Relaxed structures from a DFT study of Sc on C's site at the intrinsic stacking fault on (111) in C (Fd-3m)

They can include metastable forms, forms that only their symmetry keeps from distorting, and reference structures, such as a clean host or a free molecule. Many lattices were held, and may come from another functional. Learned potentials proposed many of the starting structures, and made any amorphous part.

A periodic cell with the fault and a point defect at one site (263 C and 1 Sc atoms, charge -1), relaxed in r2SCAN:
264
Lattice="7.5537 -4.3611 0 0 8.7223 0 0 0 22.6721" pbc="T T T"
C 3.777 -2.181 1.507
C 6.295 -2.181 1.508
C 0.001 0 1.507
C 2.518 0 1.507
C 5.036 0 1.507
C 1.259 2.18 1.507
C 3.777 2.18 1.508
C 6.295 2.18 1.507
C 0 4.361 1.507
C 2.518 4.361 1.507
C 5.036 4.361 1.507
C 1.259 6.542 1.508
C 5.036 -2.908 2.02
C 1.259 -0.727 2.021
C 3.776 -0.726 2.018
C 6.295 -0.727 2.02
C 0.001 1.453 2.021
C 2.518 1.453 2.021
C 5.036 1.453 2.02
C 1.259 3.633 2.018
C 3.777 3.634 2.02
C 6.296 3.635 2.018
C 0 5.814 2.02
C 2.518 5.814 2.02
C 5.035 -2.907 3.557
C 1.259 -0.727 3.559
C 3.775 -0.726 3.553
C 6.294 -0.727 3.557
C 0.001 1.453 3.559
C 2.518 1.453 3.559
C 5.037 1.454 3.557
C 1.259 3.632 3.553
C 3.778 3.634 3.557
C 6.297 3.635 3.553
C 0 5.813 3.557
C 2.518 5.813 3.557
C 6.295 -3.635 4.069
C 2.518 -1.454 4.069
C 5.031 -1.451 4.065
C 1.259 0.726 4.075
C 3.777 0.726 4.069
C 6.295 0.727 4.071
C 0 2.907 4.069
C 2.518 2.907 4.07
C 5.042 2.91 4.065
C 1.259 5.081 4.065
C 3.777 5.088 4.071
C 0 7.268 4.07
C 6.293 -3.632 5.607
C 7.551 -1.453 5.607
C 5.028 -1.449 5.597
C 1.259 0.726 5.618
C 3.779 0.729 5.607
C 6.295 0.726 5.61
C 2.522 2.908 5.607
C 5.045 2.912 5.597
C 1.259 5.078 5.597
C 3.777 5.088 5.61
C 0.002 7.265 5.607
C 2.517 7.265 5.607
C 6.278 -2.171 6.102
C 2.52 -0.001 6.129
C 5.034 0.002 6.121
C 1.259 2.181 6.129
C 3.795 2.19 6.102
C 6.299 2.181 6.121
C 0 4.357 6.121
C 2.519 4.357 6.121
C 5.039 4.363 6.121
C 7.553 4.36 6.129
C 1.259 6.521 6.102
C 3.774 6.542 6.121
C 6.271 -2.167 7.622
C 3.801 2.194 7.622
C 1.259 6.513 7.623
C 2.524 -0.004 7.671
C 5.036 0.005 7.665
C 7.55 -0.004 7.665
C 1.259 2.187 7.671
C 6.3 2.178 7.665
C 2.522 4.358 7.665
C 5.037 4.366 7.665
C 7.548 4.357 7.671
C 3.773 6.539 7.665
C 7.505 -2.879 8.155
C 3.777 -0.727 8.185
C 6.285 -0.719 8.175
C 7.552 1.44 8.175
C 2.567 1.482 8.155
C 5.048 1.458 8.175
C 1.259 3.634 8.185
C 3.788 3.642 8.175
C 6.295 3.634 8.185
C 2.52 5.801 8.175
C 5.024 5.819 8.175
C 1.259 7.938 8.155
C 7.272 -2.745 9.609
C 2.8 1.616 9.609
C 1.259 7.67 9.61
C 3.772 -0.725 9.728
C 6.268 -0.691 9.735
C 7.537 1.411 9.735
C 5.082 1.459 9.735
C 1.26 3.628 9.728
C 6.3 3.637 9.728
C 3.805 3.67 9.735
C 2.536 5.773 9.735
C 4.991 5.82 9.735
C 6.245 -3.606 10.234
C 7.504 -1.425 10.234
C 6.295 0.726 10.248
C 3.828 0.755 10.234
C 2.569 2.936 10.234
C 3.777 5.087 10.248
C 0 7.21 10.234
C 2.519 7.21 10.234
C 5.021 -1.446 10.251
Sc 1.259 0.727 10.269
C 5.051 2.915 10.251
C 1.26 5.07 10.251
C 6.296 -3.628 11.829
C 5.032 -1.452 11.823
C 7.549 -1.458 11.829
C 3.777 0.733 11.829
C 6.295 0.726 11.823
C 2.524 2.903 11.83
C 5.04 2.909 11.823
C 1.26 5.083 11.823
C 3.777 5.087 11.823
C 0.007 7.265 11.829
C 2.512 7.265 11.829
C 1.26 0.726 12.152
C 5.035 -2.907 12.349
C 3.775 -0.726 12.342
C 6.294 -0.727 12.349
C 5.038 1.454 12.349
C 1.26 3.631 12.342
C 3.779 3.634 12.349
C 6.298 3.635 12.342
C 0.001 5.813 12.349
C 2.518 5.813 12.349
C 7.549 -2.905 12.414
C 2.524 1.456 12.414
C 1.26 7.988 12.414
C 5.032 -2.906 13.919
C 3.773 -0.725 13.918
C 6.291 -0.725 13.919
C 5.041 1.455 13.919
C 1.26 3.629 13.918
C 3.782 3.636 13.919
C 6.3 3.636 13.918
C 0 5.809 13.919
C 2.519 5.809 13.919
C 7.527 -2.893 13.969
C 2.546 1.469 13.969
C 1.26 7.964 13.969
C 5.033 -1.452 14.435
C 6.295 0.726 14.436
C 5.04 2.909 14.435
C 1.26 5.083 14.435
C 3.778 5.087 14.436
C 7.548 -1.448 14.453
C 1.26 0.726 14.471
C 3.787 0.728 14.453
C 2.525 2.914 14.453
C 7.552 2.898 14.453
C 6.286 5.09 14.453
C 2.521 7.259 14.453
C 5.036 -1.454 15.978
C 1.259 0.726 15.994
C 3.784 0.724 15.986
C 6.295 0.726 15.979
C 0 2.914 15.986
C 2.519 2.914 15.986
C 5.037 2.907 15.978
C 7.549 2.902 15.986
C 1.26 5.087 15.978
C 3.777 5.087 15.979
C 6.289 5.085 15.986
C 2.524 7.264 15.986
C 3.78 -2.183 16.496
C 6.294 -2.18 16.494
C 2.522 -0.002 16.499
C 5.039 -0.002 16.496
C 1.26 2.184 16.498
C 3.779 2.181 16.494
C 6.293 2.179 16.496
C 0.001 4.363 16.496
C 2.519 4.363 16.496
C 5.034 4.359 16.496
C 7.551 4.359 16.498
C 1.26 6.539 16.494
C 3.779 -2.182 18.033
C 6.295 -2.181 18.032
C 2.52 -0.002 18.033
C 5.038 -0.001 18.033
C 1.26 2.182 18.033
C 3.778 2.181 18.032
C 6.294 2.179 18.033
C 0.001 4.363 18.033
C 2.518 4.363 18.033
C 5.035 4.36 18.033
C 7.553 4.36 18.033
C 1.26 6.54 18.032
C 5.037 -2.909 18.545
C 1.26 -0.728 18.544
C 3.779 -0.728 18.545
C 6.296 -0.727 18.545
C 0 1.454 18.544
C 2.519 1.453 18.544
C 5.036 1.453 18.545
C 1.26 3.635 18.545
C 3.777 3.634 18.545
C 6.294 3.633 18.545
C 0 5.815 18.545
C 2.519 5.815 18.545
C 5.037 -2.908 20.082
C 1.26 -0.728 20.081
C 3.778 -0.728 20.082
C 6.296 -0.727 20.082
C 0 1.453 20.081
C 2.519 1.453 20.081
C 5.036 1.453 20.082
C 1.26 3.635 20.082
C 3.777 3.634 20.082
C 6.295 3.633 20.082
C 0 5.815 20.082
C 2.519 5.815 20.082
C 6.295 -3.635 20.594
C 2.519 -1.454 20.594
C 5.037 -1.455 20.594
C 1.26 0.726 20.593
C 3.777 0.726 20.594
C 6.295 0.726 20.594
C 0.001 2.907 20.594
C 2.518 2.907 20.594
C 5.036 2.907 20.594
C 1.26 5.088 20.594
C 3.777 5.087 20.594
C 0.001 7.268 20.594
C 6.295 -3.635 22.13
C 2.518 -1.454 22.13
C 5.036 -1.454 22.13
C 1.259 0.727 22.129
C 3.777 0.726 22.13
C 6.295 0.727 22.13
C 0 2.907 22.13
C 2.518 2.907 22.13
C 5.036 2.907 22.131
C 1.259 5.088 22.131
C 3.777 5.088 22.13
C 0 7.268 22.13
C 3.777 -2.181 22.642
C 6.295 -2.181 22.643
C 0.001 0 22.642
C 2.518 0 22.642
C 5.036 0 22.642
C 1.259 2.18 22.642
C 3.777 2.18 22.643
C 6.295 2.18 22.643
C 0 4.361 22.643
C 2.518 4.361 22.643
C 5.036 4.361 22.643
C 1.259 6.542 22.643

A periodic cell with the fault and a point defect at one site (263 C and 1 Sc atoms, charge -1), relaxed in r2SCAN:
264
Lattice="7.5537 -4.3611 0 0 8.7223 0 0 0 22.6721" pbc="T T T"
C 3.777 -2.181 1.509
C 6.294 -2.18 1.508
C 0.001 0.001 1.507
C 2.518 0 1.509
C 5.035 0.001 1.507
C 1.259 2.181 1.509
C 3.777 2.181 1.509
C 6.295 2.181 1.509
C -0.001 4.362 1.509
C 2.518 4.361 1.507
C 5.036 4.362 1.509
C 1.259 6.541 1.509
C 5.036 -2.907 2.023
C 1.259 -0.727 2.022
C 3.777 -0.727 2.022
C 6.293 -0.725 2.02
C -0.001 1.454 2.021
C 2.518 1.454 2.024
C 5.037 1.454 2.022
C 1.259 3.635 2.022
C 3.777 3.635 2.022
C 6.297 3.636 2.02
C 0 5.815 2.023
C 2.518 5.813 2.02
C 5.036 -2.907 3.563
C 7.552 -2.906 3.56
C 3.777 -0.728 3.56
C 6.292 -0.725 3.558
C 2.518 1.454 3.564
C 5.038 1.455 3.56
C 1.257 3.636 3.56
C 3.779 3.636 3.56
C 6.298 3.636 3.558
C 0 5.815 3.563
C 2.518 5.812 3.558
C 1.259 7.994 3.56
C 6.295 -3.634 4.076
C 5.036 -1.453 4.076
C 7.547 -1.449 4.067
C 1.257 0.726 4.074
C 3.779 0.726 4.074
C 6.295 0.728 4.076
C 2.518 2.911 4.074
C 5.043 2.912 4.067
C 1.259 5.088 4.076
C 3.777 5.088 4.076
C 0.001 7.269 4.076
C 2.518 7.261 4.067
C 6.295 -3.634 5.619
C 5.036 -1.454 5.619
C 7.545 -1.448 5.6
C 1.255 0.725 5.612
C 3.782 0.725 5.612
C 6.296 0.728 5.619
C 2.518 2.913 5.612
C 5.046 2.913 5.6
C 1.259 5.088 5.619
C 3.778 5.089 5.619
C 0.001 7.268 5.619
C 2.518 7.258 5.6
C 3.777 -2.181 6.13
C 6.295 -2.18 6.13
C 2.519 -0.028 6.106
C 5.039 -0.001 6.134
C 1.236 2.195 6.106
C 3.802 2.195 6.106
C 6.296 2.182 6.13
C 0 4.362 6.131
C 2.519 4.364 6.134
C 5.037 4.362 6.131
C 7.552 4.36 6.134
C 1.26 6.541 6.13
C 2.519 -0.003 7.637
C 1.257 2.182 7.637
C 3.78 2.182 7.637
C 3.779 -2.176 7.677
C 6.299 -2.184 7.677
C 5.041 -0.002 7.682
C 6.293 2.178 7.677
C 0.005 4.36 7.678
C 2.519 4.366 7.682
C 5.033 4.36 7.677
C 7.55 4.359 7.682
C 1.259 6.546 7.677
C 2.519 1.454 7.932
C 5.037 -2.907 8.19
C 7.553 -2.915 8.196
C 3.785 -0.725 8.196
C 6.305 -0.732 8.196
C 5.039 1.446 8.196
C 1.265 3.639 8.196
C 3.773 3.64 8.196
C 6.287 3.629 8.196
C 0.001 5.815 8.19
C 2.519 5.825 8.196
C 1.253 7.997 8.196
C 5.037 -2.908 9.736
C 6.314 -0.737 9.743
C 6.278 3.624 9.743
C 0.001 5.815 9.736
C 2.519 5.835 9.743
C 7.496 -2.934 9.758
C 3.83 -0.765 9.758
C 5.096 1.427 9.758
C 1.254 3.698 9.759
C 3.785 3.698 9.758
C 1.208 7.958 9.758
Sc 2.519 1.453 9.893
C 5.067 -1.499 10.254
C 2.519 -1.446 10.272
C 6.35 0.724 10.254
C 0.008 2.903 10.272
C 5.03 2.903 10.272
C 7.526 2.862 10.254
C 1.236 5.136 10.254
C 3.802 5.136 10.254
C 6.242 5.085 10.254
C 0.931 0.537 10.397
C 4.107 0.536 10.398
C 2.519 3.287 10.397
C 2.519 -1.45 11.837
C 5.047 -1.471 11.831
C 1.186 0.684 11.843
C 3.852 0.684 11.843
C 6.316 0.726 11.831
C 0.004 2.905 11.837
C 5.034 2.905 11.837
C 7.544 2.89 11.831
C 2.519 2.992 11.843
C 1.251 5.105 11.831
C 3.787 5.105 11.831
C 6.276 5.087 11.831
C 2.519 1.453 12.322
C 5.037 -2.908 12.361
C 7.533 -2.91 12.374
C 3.79 -0.745 12.374
C 6.3 -0.73 12.352
C 5.059 1.452 12.374
C 6.292 3.631 12.352
C 1.251 3.654 12.374
C 3.787 3.654 12.374
C 0.001 5.814 12.361
C 2.519 5.819 12.352
C 1.248 7.977 12.374
C 5.037 -2.908 13.923
C 7.546 -2.905 13.925
C 3.78 -0.736 13.925
C 6.295 -0.727 13.919
C 2.519 1.453 13.897
C 5.045 1.456 13.925
C 1.254 3.64 13.925
C 3.784 3.64 13.925
C 6.296 3.634 13.919
C 0.001 5.814 13.923
C 2.519 5.814 13.919
C 1.258 7.986 13.925
C 5.038 -1.456 14.441
C 7.552 -1.452 14.441
C 1.259 0.726 14.43
C 3.778 0.726 14.43
C 6.298 0.726 14.441
C 2.519 2.908 14.429
C 5.04 2.909 14.441
C 1.259 5.09 14.441
C 3.779 5.089 14.441
C 6.293 5.087 14.441
C 0 7.266 14.441
C 2.519 7.265 14.441
C 5.038 -1.454 15.977
C 1.261 0.727 15.97
C 3.777 0.727 15.97
C 6.297 0.726 15.977
C 0 2.908 15.977
C 2.519 2.906 15.97
C 5.038 2.908 15.977
C 1.26 5.089 15.977
C 3.777 5.089 15.977
C 6.295 5.087 15.977
C 0 7.268 15.977
C 2.519 7.267 15.977
C 3.778 -2.181 16.49
C 6.295 -2.181 16.49
C 0.001 0 16.487
C 2.519 0 16.486
C 5.036 0 16.487
C 1.26 2.18 16.486
C 3.777 2.18 16.486
C 6.295 2.18 16.491
C 0.001 4.361 16.491
C 2.519 4.36 16.487
C 5.036 4.361 16.491
C 1.259 6.542 16.491
C 3.777 -2.181 18.028
C 6.295 -2.181 18.028
C 0.001 0 18.026
C 2.518 0 18.025
C 5.036 0 18.026
C 1.26 2.18 18.025
C 3.777 2.18 18.025
C 6.295 2.18 18.028
C 0.001 4.361 18.028
C 2.518 4.36 18.026
C 5.036 4.361 18.028
C 1.259 6.542 18.028
C 5.036 -2.908 18.541
C 1.259 -0.727 18.54
C 3.777 -0.727 18.54
C 6.295 -0.727 18.54
C 0.001 1.454 18.54
C 2.518 1.454 18.539
C 5.036 1.454 18.54
C 1.259 3.634 18.54
C 3.777 3.634 18.54
C 6.295 3.634 18.54
C 0 5.815 18.541
C 2.518 5.815 18.54
C 5.036 -2.907 20.078
C 1.259 -0.727 20.078
C 3.776 -0.727 20.078
C 6.294 -0.727 20.078
C 0 1.454 20.078
C 2.518 1.454 20.077
C 5.035 1.454 20.078
C 1.259 3.634 20.078
C 3.776 3.634 20.078
C 6.295 3.634 20.078
C 0 5.815 20.078
C 2.518 5.815 20.078
C 6.295 -3.634 20.591
C 2.518 -1.454 20.591
C 5.035 -1.454 20.591
C 1.259 0.727 20.591
C 3.776 0.727 20.591
C 6.294 0.727 20.591
C 0 2.907 20.591
C 2.518 2.907 20.591
C 5.035 2.907 20.591
C 1.259 5.088 20.591
C 3.777 5.088 20.591
C 0 7.269 20.591
C 6.295 -3.634 22.129
C 2.518 -1.454 22.129
C 5.035 -1.453 22.129
C 1.259 0.727 22.129
C 3.777 0.727 22.129
C 6.295 0.727 22.129
C 0 2.908 22.129
C 2.518 2.907 22.129
C 5.036 2.908 22.129
C 1.259 5.088 22.129
C 3.777 5.088 22.129
C 0 7.269 22.129
C 3.777 -2.181 22.642
C 6.294 -2.18 22.642
C 0 0.001 22.642
C 2.518 0 22.643
C 5.035 0.001 22.642
C 1.259 2.181 22.643
C 3.777 2.181 22.643
C 6.295 2.181 22.642
C 0 4.362 22.642
C 2.518 4.361 22.642
C 5.036 4.362 22.642
C 1.259 6.542 22.642

A periodic cell with the fault and a point defect at one site (263 C and 1 Sc atoms, charge -1), relaxed in r2SCAN:
264
Lattice="7.5537 -4.3611 0 0 8.7223 0 0 0 22.6721" pbc="T T T"
C 3.777 -2.174 1.501
C 6.293 -2.173 1.499
C 0.003 0.008 1.495
C 2.518 0.007 1.502
C 5.033 0.008 1.495
C 7.552 0.008 1.499
C 1.259 2.188 1.502
C 3.777 2.188 1.502
C 6.297 2.188 1.499
C 2.518 4.368 1.498
C 5.037 4.369 1.499
C 1.26 6.548 1.501
C 5.035 -2.9 2.013
C 1.26 -0.72 2.012
C 3.776 -0.72 2.013
C 6.288 -0.716 2.005
C 0 1.461 2.01
C 2.518 1.461 2.017
C 5.036 1.461 2.01
C 1.259 3.643 2.012
C 3.777 3.643 2.012
C 6.302 3.645 2.005
C 0.001 5.822 2.013
C 2.518 5.819 2.012
C 7.551 -2.895 3.546
C 6.284 -0.711 3.536
C 5.039 1.466 3.546
C 1.256 3.646 3.549
C 3.781 3.646 3.549
C 6.306 3.65 3.536
C 2.518 5.821 3.548
C 5.036 -2.897 3.552
C 1.261 -0.719 3.55
C 3.775 -0.719 3.551
C 2.518 1.462 3.558
C 0.001 5.825 3.552
C 7.532 -1.431 4.037
C 5.058 2.93 4.037
C 6.298 -3.622 4.061
C 2.518 -1.452 4.059
C 5.03 -1.443 4.063
C 1.257 0.735 4.068
C 3.779 0.735 4.068
C 6.292 0.74 4.061
C 2.518 2.917 4.069
C 1.259 5.097 4.066
C 3.778 5.097 4.066
C 0.006 7.28 4.063
C 6.296 -3.619 5.604
C 2.518 -1.45 5.592
C 5.028 -1.444 5.608
C 7.523 -1.427 5.551
C 1.252 0.737 5.609
C 3.785 0.737 5.609
C 6.294 0.742 5.604
C 2.518 2.921 5.61
C 5.068 2.934 5.551
C 1.257 5.099 5.608
C 3.78 5.099 5.608
C 0.009 7.279 5.608
C 3.773 -2.173 6.125
C 6.276 -2.166 6.114
C 0.001 0.01 6.126
C 2.518 -0.006 6.127
C 5.035 0.01 6.127
C 7.543 0.019 6.111
C 1.195 2.213 6.076
C 3.841 2.213 6.076
C 6.314 2.195 6.114
C 2.518 4.368 6.12
C 5.048 4.38 6.111
C 1.264 6.549 6.125
C 0.913 2.329 7.508
C 4.123 2.329 7.508
C 2.518 -0.135 7.628
C 6.237 -2.173 7.681
C 0.002 0.007 7.675
C 5.034 0.007 7.675
C 7.526 0.042 7.674
C 6.353 2.188 7.681
C 2.518 4.352 7.658
C 5.064 4.403 7.674
C 1.259 6.529 7.683
C 3.778 6.529 7.683
C 5.02 -2.894 8.188
C 7.483 -2.89 8.17
C 3.768 -0.738 8.189
C 6.276 -0.717 8.192
C 5.107 1.471 8.17
C 6.314 3.644 8.192
C 1.189 3.659 8.156
C 3.847 3.659 8.156
C 0.016 5.828 8.188
C 2.518 5.805 8.192
C 1.269 7.984 8.189
Sc 2.518 1.794 8.277
C 6.285 -0.732 9.743
C 0 1.451 9.748
C 5.036 1.451 9.748
C 1.246 3.606 9.745
C 3.79 3.606 9.745
C 6.305 3.629 9.743
C 0.003 5.805 9.741
C 2.518 5.796 9.741
C 5.033 5.805 9.741
C 3.774 -0.739 9.755
C 1.262 7.983 9.755
C 2.518 1.378 10.09
C 5.03 -1.467 10.265
C 7.545 -1.466 10.267
C 1.25 0.698 10.34
C 3.786 0.698 10.34
C 6.294 0.72 10.262
C 2.518 2.87 10.338
C 5.045 2.895 10.266
C 1.26 5.068 10.259
C 3.777 5.068 10.259
C 6.296 5.081 10.263
C 0.006 7.256 10.266
C 2.518 7.254 10.268
C 5.038 -1.47 11.836
C 6.299 0.715 11.835
C 0.001 2.893 11.839
C 5.035 2.893 11.839
C 7.552 2.891 11.836
C 1.259 5.076 11.832
C 3.777 5.076 11.832
C 6.29 5.076 11.835
C 2.518 7.259 11.839
C 1.226 0.695 11.891
C 3.81 0.695 11.891
C 2.518 2.914 11.882
C 7.542 -2.922 12.378
C 3.785 -0.748 12.379
C 6.297 -0.74 12.356
C 2.518 1.436 12.4
C 5.047 1.439 12.378
C 1.256 3.628 12.371
C 3.78 3.628 12.371
C 6.293 3.621 12.357
C 0.001 5.802 12.354
C 2.518 5.804 12.355
C 5.035 5.802 12.354
C 1.251 7.974 12.379
C 7.546 -2.914 13.933
C 3.778 -0.744 13.933
C 6.293 -0.735 13.922
C 2.518 1.443 13.941
C 5.043 1.447 13.933
C 1.255 3.627 13.929
C 3.781 3.627 13.929
C 6.296 3.626 13.922
C 0 5.805 13.921
C 2.518 5.803 13.921
C 5.035 5.805 13.921
C 1.258 7.979 13.933
C 5.036 -1.465 14.443
C 7.55 -1.461 14.445
C 1.256 0.716 14.45
C 3.78 0.716 14.45
C 6.297 0.718 14.443
C 2.518 2.901 14.448
C 5.039 2.901 14.445
C 7.553 2.897 14.443
C 1.258 5.08 14.441
C 3.777 5.08 14.441
C 6.292 5.079 14.443
C 2.518 7.255 14.446
C 5.037 -1.461 15.979
C 7.552 -1.459 15.979
C 1.257 0.72 15.981
C 3.778 0.72 15.981
C 6.296 0.72 15.979
C 2.518 2.903 15.98
C 5.037 2.902 15.98
C 7.552 2.9 15.979
C 1.259 5.083 15.978
C 3.777 5.083 15.978
C 6.293 5.081 15.979
C 2.518 7.26 15.98
C 6.294 -2.186 16.492
C 2.518 -0.006 16.492
C 5.037 -0.006 16.492
C 1.258 2.176 16.492
C 3.777 2.176 16.492
C 6.295 2.175 16.492
C 0 4.356 16.492
C 2.518 4.357 16.491
C 5.035 4.356 16.492
C 7.552 4.355 16.492
C 1.258 6.536 16.492
C 3.777 6.536 16.492
C 6.295 -2.184 18.028
C 2.518 -0.003 18.027
C 5.036 -0.003 18.028
C 1.258 2.178 18.027
C 3.777 2.178 18.027
C 6.294 2.178 18.028
C 0 4.359 18.028
C 2.518 4.359 18.028
C 5.035 4.359 18.028
C 7.553 4.358 18.027
C 1.258 6.539 18.027
C 3.777 6.539 18.027
C 3.777 -0.729 18.539
C 6.295 -0.729 18.54
C 0 1.452 18.54
C 2.518 1.452 18.539
C 5.036 1.452 18.54
C 1.259 3.633 18.54
C 3.776 3.633 18.54
C 6.294 3.632 18.54
C 0 5.813 18.54
C 2.518 5.813 18.54
C 5.035 5.813 18.54
C 1.258 7.993 18.539
C 5.036 -2.907 20.075
C 1.259 -0.726 20.075
C 3.776 -0.726 20.075
C 6.295 -0.727 20.076
C 0 1.454 20.075
C 2.518 1.454 20.075
C 5.036 1.454 20.075
C 1.259 3.635 20.076
C 3.777 3.635 20.076
C 6.294 3.635 20.076
C 0 5.815 20.075
C 2.518 5.816 20.076
C 6.295 -3.633 20.587
C 2.518 -1.452 20.588
C 5.035 -1.453 20.587
C 1.259 0.728 20.587
C 3.776 0.728 20.587
C 6.295 0.728 20.587
C 0 2.909 20.588
C 2.518 2.909 20.587
C 5.036 2.909 20.588
C 1.259 5.089 20.587
C 3.777 5.089 20.587
C 0 7.27 20.587
C 6.295 -3.631 22.123
C 2.518 -1.45 22.124
C 5.035 -1.45 22.123
C 1.26 0.731 22.123
C 3.776 0.731 22.122
C 6.294 0.73 22.123
C 0 2.911 22.124
C 2.518 2.911 22.123
C 5.036 2.911 22.124
C 1.259 5.091 22.123
C 3.777 5.091 22.123
C 0.001 7.272 22.123
C 3.777 -2.177 22.636
C 6.294 -2.176 22.635
C 0.002 0.005 22.633
C 2.518 0.005 22.636
C 5.034 0.005 22.633
C 1.259 2.185 22.636
C 3.776 2.185 22.636
C 6.295 2.185 22.635
C 0 4.366 22.635
C 2.518 4.365 22.635
C 5.036 4.366 22.635
C 1.259 6.546 22.636
